Relaxed structures: amorphous SiO2/HfO2 with an oxide layer of 75% Ac and 25% Zr

Each slab has the added oxide between SiO2 below and HfO2 above. Learned potentials melted, quenched and relaxed it. DFT then relaxed only its middle, for up to 12 steps.

A slab (Ac6Hf24O109Si24Zr2), relaxed in r2SCAN:
165
Lattice="10.5 0 0 0 10.5 0 0 0 30" pbc="T T F"
O 0.493 5.216 5.311
O 2.573 7.153 5.499
O 10.473 7.84 5.754
O 10.097 2.412 5.915
Si 1.056 6.641 5.936
O 5.292 7.533 6.018
O 3.752 9.564 6.051
O 7.954 8.522 6.164
Si 0.107 3.94 6.303
O 7.368 5.939 6.379
Si 3.743 7.962 6.351
O 5.491 1.182 6.517
Si 6.806 7.455 6.634
O 10.063 10.273 6.641
Si 9.496 8.738 6.706
O 2.925 1.389 6.79
Si 4.159 0.345 6.943
Si 9.605 1.288 7.023
O 1.523 3.655 7.007
O 8.011 1.134 7.051
O 6.892 3.44 7.171
O 9.396 4.462 7.241
Si 6.64 1.864 7.448
Si 7.82 4.749 7.404
O 1.114 6.364 7.529
Si 2.595 2.684 7.681
O 3.295 7.754 7.915
O 3.906 3.559 8
O 6.683 7.696 8.246
O 9.544 8.254 8.267
O 10.08 1.79 8.517
O 5.128 5.672 8.468
O 4.412 10.347 8.479
Si 2.109 6.927 8.661
O 7.615 5.301 8.922
O 7.634 10.004 8.87
O 6.284 1.548 9.014
O 2.072 2.208 9.117
Si 4.027 4.717 9.121
Si 6.416 6.373 9.13
Si 6.022 10.434 9.221
O 2.699 5.555 9.287
Si 9.04 9.337 9.414
Si 0.655 1.428 9.642
O 10.456 10.234 9.745
O 1.297 7.418 10.037
O 4.56 4.086 10.491
O 6.483 7.03 10.601
O 5.872 9.654 10.617
O 10.386 5.099 10.839
O 8.52 8.711 10.822
O 0.477 1.776 11.166
Si 0.852 6.282 11.245
Si 6.916 8.468 11.273
Ac 9.082 3.426 12.033
O 6.756 4.082 11.989
Si 5.209 4.436 11.957
O 2.214 5.811 12.004
O 4.807 6.008 12.253
Ac 0.738 9.948 12.318
O 0.124 7.195 12.479
O 6.671 8.657 12.803
Si 3.393 6.504 12.883
O 9.183 0.567 13.029
O 4.324 3.604 13.069
O 3.195 8.082 13.059
O 2.578 0.503 13.347
O 9.766 4.853 13.749
Ac 4.76 9.781 13.808
Si 10.035 6.44 13.87
O 8.755 7.416 14.215
O 3.434 5.759 14.373
Si 3.713 4.116 14.474
Si 9.301 0.594 14.625
O 0.401 0.212 14.916
O 2.279 3.419 14.851
O 4.461 1.362 15.103
O 0.629 6.55 15.098
Hf 2.31 1.242 15.203
O 8.929 1.996 15.262
Si 7.925 8.21 15.368
O 8.506 9.804 15.412
O 6.312 8.264 15.484
O 4.784 4.047 15.691
O 2.842 9.888 15.959
Zr 0.792 4.613 16.224
Ac 0.676 8.6 16.459
O 9.249 4.813 16.714
Ac 4.77 6.496 16.727
Hf 5.088 2.284 16.785
O 0.569 2.73 16.798
O 8.507 7.636 16.801
O 7.019 2.005 17.07
O 2.497 5.328 17.078
O 2.977 1.681 17.153
Hf 8.912 2.735 17.202
O 2.837 8.003 17.67
O 6.279 4.937 18.021
O 5.108 0.466 18.137
Zr 7.979 5.879 18.133
Ac 7.436 10.008 18.059
Hf 3.104 10.085 18.067
O 1.119 10.384 18.257
O 9.258 1.202 18.441
O 4.38 3.294 18.377
O 0.47 7.364 18.492
O 6.54 7.695 18.538
O 0.801 4.556 18.564
Hf 2.335 2.907 18.726
Hf 2.151 6.215 18.906
O 8.626 3.873 18.995
O 4.155 6.415 19.229
O 2.979 1.259 19.731
O 9.103 9.464 19.735
Hf 0.042 0.501 19.849
O 3.906 9.291 19.785
O 8.92 6.227 19.921
O 2.976 4.383 19.974
Hf 5.029 4.43 19.978
Hf 5.332 7.83 20.132
Hf 4.858 0.746 20.235
Hf 10.103 4.414 20.158
Hf 10.153 7.861 20.229
O 0.641 2.523 20.329
O 5.824 2.539 20.582
O 6.265 9.7 20.598
O 6.151 5.997 20.735
O 0.952 6.096 20.681
O 0.974 9.395 20.721
O 4.949 0.78 22.302
O 10.199 0.777 22.298
O 4.949 4.284 22.305
O 10.2 4.279 22.294
O 4.948 7.78 22.305
O 10.198 7.778 22.295
O 2.229 0.777 22.502
O 7.478 0.776 22.489
O 2.23 4.276 22.499
O 7.479 4.277 22.49
O 2.229 7.779 22.5
O 7.475 7.774 22.497
Hf 1.116 2.526 22.784
Hf 6.364 2.526 22.78
Hf 1.116 6.027 22.78
Hf 6.362 6.024 22.788
Hf 1.115 9.526 22.783
Hf 6.364 9.527 22.782
Hf 3.703 0.777 23.89
Hf 8.949 0.774 23.881
Hf 3.701 4.276 23.891
Hf 8.952 4.274 23.879
Hf 3.701 7.777 23.892
Hf 8.953 7.773 23.881
O 2.556 2.527 24.316
O 4.999 2.53 24.256
O 7.805 2.524 24.303
O 10.247 2.529 24.254
O 2.555 6.027 24.311
O 4.998 6.027 24.266
O 7.806 6.022 24.309
O 10.247 6.024 24.252
O 2.557 9.527 24.315
O 5 9.529 24.261
O 7.807 9.527 24.304
O 10.248 9.523 24.255

A slab (Ac6Hf24O109Si24Zr2), relaxed in r2SCAN:
165
Lattice="10.5 0 0 0 10.5 0 0 0 30" pbc="T T F"
O 1.396 0.926 5.475
O 4.021 1.155 5.517
O 2.792 8.955 5.522
O 6.609 2.054 5.67
O 0.823 3.657 5.78
Si 2.76 0.124 5.935
O 9.337 1.757 5.922
O 4.731 3.863 6.045
O 4.261 6.503 5.972
Si 0.438 2.083 6.165
Si 5.057 2.26 6.203
O 1.676 6.366 6.369
Si 2.963 7.455 6.353
O 9.622 5.495 6.582
Si 7.914 2.068 6.676
Si 0.707 5.04 6.719
Si 5.08 5.308 6.77
O 6.716 5.609 6.783
O 8.079 3.522 7.38
Si 8.201 5.135 7.352
O 2.84 0.066 7.554
O 0.707 1.94 7.747
O 5.08 1.998 7.816
O 3.342 8.028 7.83
O 7.493 1.018 7.866
O 5.368 9.921 8.129
O 1.086 4.467 8.231
O 4.499 5.243 8.299
Si 3.788 9.513 8.323
Si 6.01 0.874 8.545
O 8.447 5.785 8.809
Si 0.792 3.009 8.95
O 9.93 2.888 9.794
Si 4.281 5.576 9.85
O 3.584 9.51 9.949
O 9.381 8.284 10.004
O 6.284 0.71 10.108
O 1.954 2.82 10.089
Si 8.781 6.739 10.079
O 4.572 7.106 10.18
O 2.755 5.26 10.286
O 9.283 0.382 10.446
O 10.003 5.891 10.667
O 5.203 4.646 10.807
Si 9.343 1.946 10.989
Si 4.363 8.502 10.952
O 7.804 2.51 11.149
O 7.497 6.87 11.082
Si 2.228 4.015 11.151
Si 9.514 9.458 11.157
O 5.862 8.956 11.339
Si 6.604 1.466 11.501
O 5.154 2.15 11.692
O 1.521 6.86 12.049
Si 4.897 3.675 12.074
O 0.924 4.379 12.077
Si 0.258 5.884 12.058
Si 7.034 8.098 12.058
O 0.326 9.471 12.116
O 8.317 9.104 12.237
O 3.276 3.654 12.333
O 10.085 1.931 12.381
O 3.605 8.34 12.369
O 7.01 0.932 12.988
O 9.697 6.226 13.212
Si 2.564 7.372 13.169
O 5.807 4.05 13.336
O 6.601 7.772 13.569
Si 0.913 9.776 13.62
O 2.029 0.431 13.707
O 3.27 6.274 14.076
O 1.672 8.375 14.105
Ac 0.906 2.688 14.171
O 8.867 4 14.283
Zr 7.247 2.663 14.373
Si 9.428 5.479 14.659
O 10.279 10.157 14.738
Ac 5.669 5.961 14.956
Ac 7.82 9.744 14.957
O 5.803 1.399 15.379
O 0.372 5.384 15.36
O 8.322 6.346 15.497
Ac 3.76 10.439 15.475
O 8.448 1.653 15.619
O 2.963 2.325 15.656
O 6.601 3.872 15.874
O 4.302 7.566 16.243
O 0.356 2.368 16.533
O 1.905 9.296 16.534
Ac 1.95 6.79 16.649
O 9.378 8.574 16.718
Hf 5.521 2.598 17.036
Hf 0.232 10.144 16.966
O 6.393 9.304 17.128
Hf 9.007 2.672 17.386
Zr 2.258 2.68 17.469
Hf 8.747 6.787 17.518
O 4.214 4.028 17.643
O 4.232 1.174 17.759
O 9.155 4.718 17.751
O 6.688 6.447 17.929
Hf 5.192 7.958 17.941
O 1.669 4.561 18.048
O 9.303 0.771 18.131
O 7.077 2.254 18.185
O 1.567 0.929 18.268
O 0.032 6.73 18.643
O 3.563 6.61 18.849
O 3.77 9.22 18.857
O 0.29 9.398 18.86
O 10.17 2.815 19.328
Ac 7.15 10.432 19.283
O 8.339 7.753 19.422
Hf 3.529 4.635 19.516
Hf 0.058 4.792 19.46
O 3.04 2.679 19.582
Hf 3.501 0.718 19.67
Hf 0.145 0.891 19.834
O 5.674 7.853 20.044
Hf 6.966 6.293 20.076
Hf 10.249 8.192 20.237
O 5.33 5.071 20.449
Hf 3.512 7.936 20.428
O 1.787 5.019 20.549
O 8.78 5.293 20.492
O 1.842 0.079 20.628
O 5.171 0.142 20.569
O 1.651 7.857 20.628
O 9.15 10.159 20.6
O 0.059 1.272 22.171
O 3.569 1.272 22.174
O 7.059 1.272 22.174
O 0.063 6.523 22.171
O 3.567 6.521 22.172
O 7.061 6.522 22.172
O 0.063 3.992 22.36
O 3.565 3.991 22.363
O 7.067 3.992 22.364
O 0.059 9.243 22.375
O 3.563 9.242 22.372
O 7.057 9.241 22.373
Hf 1.815 5.106 22.649
Hf 5.316 5.109 22.649
Hf 8.815 5.106 22.651
Hf 1.811 10.354 22.656
Hf 5.311 10.359 22.661
Hf 8.808 10.355 22.658
Hf 0.061 2.519 23.755
Hf 3.563 2.52 23.756
Hf 7.063 2.521 23.758
Hf 0.06 7.765 23.761
Hf 3.562 7.766 23.761
Hf 7.058 7.766 23.762
O 1.811 1.22 24.128
O 5.312 1.224 24.137
O 8.809 1.22 24.13
O 1.811 6.467 24.127
O 5.312 6.469 24.131
O 8.812 6.469 24.129
O 1.812 3.662 24.174
O 5.314 3.666 24.176
O 8.816 3.664 24.18
O 1.811 8.909 24.183
O 5.308 8.913 24.19
O 8.807 8.91 24.185

A slab (Ac6Hf24O109Si24Zr2), relaxed in r2SCAN:
165
Lattice="10.5 0 0 0 10.5 0 0 0 30" pbc="T T F"
O 1.267 0.123 5.36
O 2.345 2.781 5.532
O 0.49 7.967 5.465
O 6.557 0.323 5.555
O 9.202 10.196 5.601
O 3.813 0.568 5.672
O 9.549 5.747 5.853
Si 0.176 9.542 5.933
Si 2.338 1.19 5.99
O 1.743 5.409 6.018
O 5.148 8.707 5.961
O 7.135 4.186 6.178
O 4.388 4.452 6.246
Si 5.132 10.328 6.218
Si 0.481 6.482 6.251
O 7.004 6.656 6.274
Si 2.765 4.144 6.388
Si 7.849 10.387 6.486
Si 8.097 5.47 6.554
Si 6.256 7.944 6.893
Si 5.749 4.013 7.069
O 7.51 8.94 7.157
O 0.181 9.492 7.547
O 1.971 1.234 7.574
O 5.652 2.505 7.623
O 7.8 0.941 7.747
O 5.297 0.058 7.843
O 0.517 6.892 7.825
O 2.685 3.723 7.958
O 8.501 5.274 8.129
O 5.387 7.601 8.223
Si 6.307 1.23 8.395
O 5.978 4.854 8.46
Si 0.326 8.301 8.615
Si 2.272 2.344 8.703
O 9.266 8.258 9.134
Si 7.396 4.882 9.242
O 3.568 2.178 9.729
O 1.01 2.614 9.719
Si 5.936 7.355 9.779
O 1.23 8.368 9.95
O 6.376 1.292 9.989
O 7.163 6.288 10.065
O 7.921 3.828 10.261
O 6.849 8.633 10.273
Si 8.483 8.738 10.442
O 4.745 6.879 10.765
O 8.53 10.353 10.769
Si 7.224 0.716 11.225
Si 3.918 2.883 11.17
O 4.812 4.237 11.288
Si 1.012 2.633 11.379
Si 0.762 7.757 11.452
O 0.681 6.178 11.611
O 9.423 8.12 11.671
O 2.472 3.377 11.765
O 0.954 1.132 11.881
Ac 8.823 5.328 11.973
Si 4.789 5.76 12.013
O 4.404 1.701 12.136
O 7.96 1.835 12.127
O 0.135 3.642 12.322
O 6.261 10.422 12.286
O 1.324 8.67 12.59
O 3.412 5.901 12.888
O 6.06 6.022 12.963
Si 5.163 0.749 13.197
Ac 10.032 10.414 13.196
Zr 1.782 4.767 13.442
Si 7.605 2.402 13.613
O 7.614 3.968 13.705
O 6.104 1.847 14.042
O 8.995 6.183 14.229
O 4.291 10.456 14.253
O 8.697 1.707 14.578
O 1.086 6.325 14.683
Ac 2.824 8.371 14.716
O 2.387 3.743 14.904
O 0.802 9.691 14.998
Ac 6.809 5.717 15.175
Si 10.101 6.175 15.433
O 10.159 4.755 16.22
O 4.841 7.271 16.163
O 9.598 7.512 16.257
Ac 4.973 2.272 16.423
Hf 8.667 2.113 16.61
O 7.185 3.773 16.698
O 4.518 4.708 16.67
Hf 0.014 9.214 16.747
O 9.962 0.67 16.821
O 7.106 0.993 16.927
O 1.785 8.248 16.915
Si 4.543 6.191 17.317
Ac 1.771 4.256 17.476
O 3.162 2.121 17.959
O 8.145 6.071 18.328
O 3.262 6.37 18.3
O 8.445 2.518 18.647
O 5.694 6.186 18.556
O 8.436 9.439 18.623
O 0.627 2.45 18.707
O 5.834 2.525 18.743
O 0.669 6.246 18.709
O 0.611 9.607 18.745
Hf 7.245 4.289 18.797
O 5.907 9.511 18.773
O 3.132 9.651 18.785
Hf 7.19 0.675 19.02
Hf 1.942 7.885 18.986
Hf 1.986 0.857 19.075
Zr 7.243 7.778 19.076
O 3.45 4.277 19.967
Hf 9.886 2.602 20.244
O 8.676 4.362 20.239
Hf 4.565 2.671 20.289
Hf 4.436 6.002 20.285
Hf 9.963 5.979 20.25
Hf 9.769 9.536 20.29
Hf 4.542 9.581 20.253
O 8.683 0.775 20.426
O 3.417 0.98 20.485
O 8.704 7.705 20.458
O 3.423 7.764 20.456
O 5.959 4.377 20.64
O 0.703 0.802 20.73
O 5.952 0.769 20.695
O 5.962 7.727 20.687
O 0.723 7.884 20.711
O 0.616 4.311 20.771
O 4.809 2.57 22.373
O 10.063 2.564 22.368
O 4.807 6.064 22.359
O 10.055 6.068 22.372
O 4.809 9.559 22.367
O 10.056 9.558 22.374
O 2.087 2.562 22.567
O 7.336 2.566 22.562
O 2.081 6.063 22.56
O 7.334 6.066 22.571
O 2.084 9.562 22.562
O 7.335 9.567 22.575
Hf 0.972 0.812 22.853
Hf 6.223 0.816 22.857
Hf 0.971 4.313 22.851
Hf 6.22 4.316 22.852
Hf 0.966 7.813 22.856
Hf 6.222 7.815 22.852
Hf 3.557 6.063 23.944
Hf 3.555 9.56 23.949
Hf 3.555 2.563 23.956
Hf 8.807 2.566 23.951
Hf 8.805 6.065 23.959
Hf 8.807 9.564 23.961
O 4.849 0.812 24.325
O 10.1 0.815 24.324
O 4.849 4.32 24.324
O 10.1 4.316 24.324
O 4.848 7.81 24.32
O 10.099 7.815 24.334
O 2.409 0.811 24.38
O 7.66 0.822 24.385
O 2.409 4.314 24.377
O 7.658 4.313 24.381
O 2.408 7.813 24.376
O 7.657 7.816 24.386

A slab (Ac6Hf24O109Si24Zr2), relaxed in r2SCAN:
165
Lattice="10.5 0 0 0 10.5 0 0 0 30" pbc="T T F"
O 7.506 3.908 5.278
O 5.923 6.235 5.468
O 10.264 2.8 5.556
Si 6.281 4.722 6.04
Si 8.931 3.667 6.065
O 4.933 3.802 6.112
O 3.517 6.931 6.097
O 5.306 8.948 6.11
O 1.143 0.468 6.186
O 2.437 2.69 6.192
Si 5.055 7.336 6.334
O 4.754 1.205 6.404
O 9.44 5.187 6.375
Si 0.943 2.064 6.471
O 1.452 8.335 6.592
Si 3.985 2.627 6.741
O 1.377 5.684 6.917
Si 2.263 7.018 7.1
Si 4.836 10.209 7.069
Si 1.723 9.815 7.171
O 8.547 2.899 7.447
O 6.855 5.044 7.529
O 3.308 9.922 7.496
Si 10.419 5.594 7.596
O 5.298 7.05 7.921
O 0.447 2.175 8.041
O 3.798 2.827 8.345
O 10.167 6.987 8.372
O 5.816 10.239 8.374
Si 6.586 6.3 8.513
Si 9.658 3 8.626
O 7.691 7.498 8.578
O 1.031 9.946 8.593
O 2.628 7.058 8.681
O 10.247 4.505 8.778
Si 9.069 7.502 9.435
Si 3.33 2.373 9.848
O 3.872 0.853 9.95
Si 5.077 10.284 9.861
O 6.501 5.577 9.96
O 4.355 8.835 9.971
O 9.66 8.869 10.008
O 9.059 2.705 10.081
Si 3.209 7.734 10.061
Si 0.668 9.452 10.081
O 1.778 2.304 10.374
O 8.788 6.596 10.744
O 1.804 8.366 10.679
O 4.033 3.414 10.833
O 6.041 0.07 11.108
O 0.572 0.117 11.151
Si 7.491 5.764 11.231
O 3.884 6.707 11.194
O 0.137 4.625 11.312
Si 9.511 3.555 11.427
Si 1.145 1.542 11.694
O 8.098 4.384 11.907
O 6.614 6.76 12.227
O 10.213 2.28 12.283
Si 4.342 3.433 12.443
Si 5.006 6.381 12.432
O 5.26 4.796 12.551
Si 5.958 0.669 12.658
O 5.318 2.177 12.695
Ac 1.625 5.75 12.677
O 2.168 1.292 12.854
O 7.494 0.768 13.149
O 3.058 3.78 13.327
O 4.344 7.066 13.732
O 5.08 10.271 13.656
Ac 2.569 9.657 13.958
O 1.428 7.623 14.064
Hf 9.118 1.257 14.178
O 0.028 5.474 14.295
O 0.123 10.433 14.546
Ac 8.158 5.42 14.64
O 8.825 3.105 14.689
Si 4.209 6.704 15.435
O 2.809 5.862 15.568
O 5.452 5.717 15.707
Ac 2.276 3.15 15.782
Zr 0.837 6.677 15.835
O 9.243 7.416 15.751
O 8.293 0.808 15.922
O 2.546 0.43 16.042
Ac 5.92 0.388 16.108
O 4.658 2.823 16.064
O 4.127 8.173 16.171
O 0.127 1.989 16.326
Hf 0.422 0.027 16.548
O 7.532 4.268 16.577
O 1.435 8.606 16.607
O 0.403 4.776 16.742
Zr 8.741 2.666 16.988
O 7.07 8.612 17.048
Si 8.581 8.056 17.093
Hf 5.665 4.072 17.175
O 9.539 9.336 17.552
Hf 3.028 9.478 17.654
O 6.696 2.131 17.824
O 8.758 6.868 18.194
O 4.861 10.352 18.186
O 2.038 3.029 18.402
O 1.787 6.155 18.436
O 1.494 0.159 18.478
O 5.663 5.79 18.461
O 9.235 1.278 18.612
O 9.172 3.869 18.675
Hf 0.675 4.479 18.744
O 4.804 3.403 19.04
Ac 5.865 8.142 19.24
O 3.322 8.42 19.316
Hf 9.621 9.928 19.552
Hf 5.716 1.697 19.727
Hf 1.869 1.7 19.939
O 0.273 8.306 19.953
O 8.126 8.73 20.019
Hf 9.078 6.925 20.145
Hf 2.047 7.131 20.085
Hf 8.907 2.513 20.215
Hf 5.55 4.859 20.177
O 6.976 3.322 20.348
O 0.404 3.115 20.355
O 7.394 0.804 20.536
O 3.795 1.126 20.475
O 0.274 5.806 20.545
O 3.787 5.888 20.634
O 7.266 6.045 20.614
O 0.22 0.644 20.705
O 2.042 2.009 22.269
O 5.543 2.013 22.269
O 9.043 2.008 22.27
O 2.041 7.256 22.253
O 5.538 7.26 22.253
O 9.044 7.257 22.256
O 2.042 4.727 22.454
O 5.543 4.731 22.456
O 9.046 4.727 22.452
O 2.041 9.982 22.461
O 5.543 9.985 22.464
O 9.041 9.981 22.46
Hf 0.294 5.843 22.735
Hf 3.792 5.843 22.735
Hf 7.295 5.843 22.733
Hf 0.292 0.595 22.752
Hf 3.792 0.595 22.751
Hf 7.293 0.597 22.754
Hf 2.041 8.502 23.842
Hf 5.541 8.503 23.842
Hf 9.041 8.505 23.844
Hf 2.042 3.259 23.852
Hf 5.544 3.261 23.851
Hf 9.044 3.261 23.851
O 0.295 1.962 24.228
O 3.793 1.961 24.227
O 7.293 1.964 24.228
O 0.295 7.207 24.212
O 3.79 7.206 24.21
O 7.29 7.208 24.206
O 0.292 4.405 24.27
O 3.791 4.404 24.268
O 7.295 4.406 24.266
O 0.29 9.649 24.274
O 3.79 9.647 24.272
O 7.293 9.649 24.275

A slab (Ac6Hf24O109Si24Zr2), relaxed in r2SCAN:
165
Lattice="10.5 0 0 0 10.5 0 0 0 30" pbc="T T F"
O 0.204 5.249 5.496
O 2.096 7.242 5.629
O 9.776 2.42 5.751
O 7.37 8.236 5.834
O 7.091 1.838 5.897
O 10 7.893 5.852
O 4.869 7.239 5.965
O 8.949 10.359 5.96
Si 0.604 6.722 6.117
Si 10.411 3.842 6.333
Si 8.625 1.405 6.383
Si 8.78 8.806 6.433
O 4.255 3.054 6.501
Si 3.409 7.758 6.474
O 3.461 9.398 6.499
Si 6.324 7.329 6.687
Si 5.748 2.313 6.784
O 1.421 3.504 6.916
O 7.015 5.874 6.876
O 9.135 4.276 7.246
O 5.224 0.851 7.305
Si 2.862 2.906 7.423
Si 3.783 0.12 7.53
O 2.651 1.291 7.492
O 6.499 3.457 7.656
Si 7.624 4.631 7.7
O 0.657 6.54 7.734
O 8.755 1.414 8.026
O 3.221 7.095 7.952
O 8.639 8.682 8.081
O 6.136 8.044 8.151
Si 1.826 6.92 8.775
O 3.176 3.6 8.881
Si 7.291 8.768 9.041
O 3.758 9.966 8.991
O 7.843 4.937 9.264
O 7.026 10.352 9.289
Si 8.009 1.117 9.441
O 1.598 8.385 9.471
O 7.094 2.381 9.908
O 2.032 5.732 9.878
O 4.703 5.527 10.011
Si 3.295 4.659 10.076
Si 2.762 9.357 10.142
O 7.821 8.022 10.304
Si 7.543 3.838 10.471
O 9.066 0.963 10.668
O 2.153 0.143 10.921
O 3.583 8.37 11.126
O 8.965 3.563 11.247
Si 5.467 5.672 11.444
O 3.131 3.947 11.49
O 6.279 4.19 11.499
Si 9.504 2.065 11.781
O 0.627 2.239 11.774
Si 8.092 7.441 11.768
O 6.724 6.546 11.903
O 9.462 6.645 12.01
Si 1.515 0.861 12.253
Ac 0.882 4.962 12.439
O 4.362 6.214 12.499
Si 3.397 7.63 12.599
O 1.875 7.157 12.847
O 7.892 8.556 12.893
O 0.372 10.466 12.879
O 8.838 1.977 13.236
O 2.633 1.349 13.305
Ac 4.605 2.706 13.371
O 4.1 8.518 13.7
Ac 10.211 8.489 13.896
Ac 6.16 7.647 14.502
O 3.481 4.211 14.566
O 0.123 4.466 14.551
O 7.083 0.87 14.698
Si 8.489 1.707 14.8
O 6.016 5.201 15.42
O 1.359 9.019 15.526
O 4.76 1.529 15.613
O 8.378 8.198 15.584
O 9.648 0.983 15.674
O 8.175 3.006 15.738
Si 6.074 0.659 16.005
Ac 2.229 0.795 16.034
O 5.608 9.589 16.042
Si 0.153 4.816 16.121
Zr 3.968 4.837 16.348
O 1.496 5.753 16.387
O 9.255 5.637 16.521
O 4.019 7.049 16.592
Hf 7.296 4.576 16.824
Hf 1.989 7.736 16.887
O 0.155 3.483 17.102
O 2.981 3.417 17.237
O 6.955 1.004 17.353
Hf 8.698 7.585 17.377
O 3.029 9.446 17.503
Zr 9.36 1.915 17.561
Hf 4.854 8.679 17.73
O 5.547 4.093 17.778
O 0.141 7.815 17.818
O 0.776 0.96 18.026
O 7.262 6.252 17.958
O 7.011 8.748 18.167
O 8.086 3.394 18.436
O 8.96 0.187 18.897
O 2.258 7.111 18.865
O 5.005 10.342 19.004
O 5.053 7.314 19.211
Hf 7.005 0.086 19.301
Ac 1.843 3.569 19.275
O 8.89 7.618 19.596
Hf 5.456 3.619 19.746
O 9.929 5.16 19.711
O 4.127 2.22 19.833
Hf 0.311 7.08 19.828
Hf 6.98 7.173 19.83
Hf 0.241 0.284 19.866
O 9.986 2.286 19.863
O 4.094 4.968 20.084
Hf 8.773 3.77 20.295
Hf 3.466 6.877 20.402
O 6.856 1.97 20.494
O 0.84 8.957 20.518
Hf 3.782 0.312 20.553
O 1.852 1.351 20.555
O 6.967 5.165 20.559
O 1.66 5.69 20.715
O 3.48 8.906 20.742
O 6.805 9.044 20.678
O 0.031 0.146 22.224
O 5.28 0.145 22.225
O 0.03 3.644 22.222
O 5.28 3.645 22.227
O 5.28 7.144 22.223
O 0.029 7.15 22.223
O 2.559 0.149 22.419
O 7.809 0.142 22.424
O 2.558 3.648 22.42
O 7.807 3.641 22.42
O 7.808 7.146 22.422
O 2.558 7.15 22.416
Hf 1.444 1.898 22.707
Hf 6.693 1.892 22.71
Hf 1.444 5.4 22.704
Hf 6.694 5.394 22.709
Hf 1.441 8.899 22.705
Hf 6.693 8.895 22.71
Hf 4.027 0.146 23.81
Hf 9.281 0.144 23.812
Hf 4.03 3.647 23.812
Hf 9.281 3.643 23.807
Hf 4.028 7.148 23.807
Hf 9.28 7.147 23.81
O 0.075 1.898 24.18
O 2.882 1.899 24.236
O 5.324 1.895 24.184
O 8.134 1.895 24.237
O 0.076 5.399 24.177
O 2.884 5.4 24.231
O 5.326 5.399 24.183
O 8.136 5.394 24.232
O 0.072 8.899 24.179
O 2.877 8.899 24.235
O 5.318 8.895 24.177
O 8.129 8.895 24.243
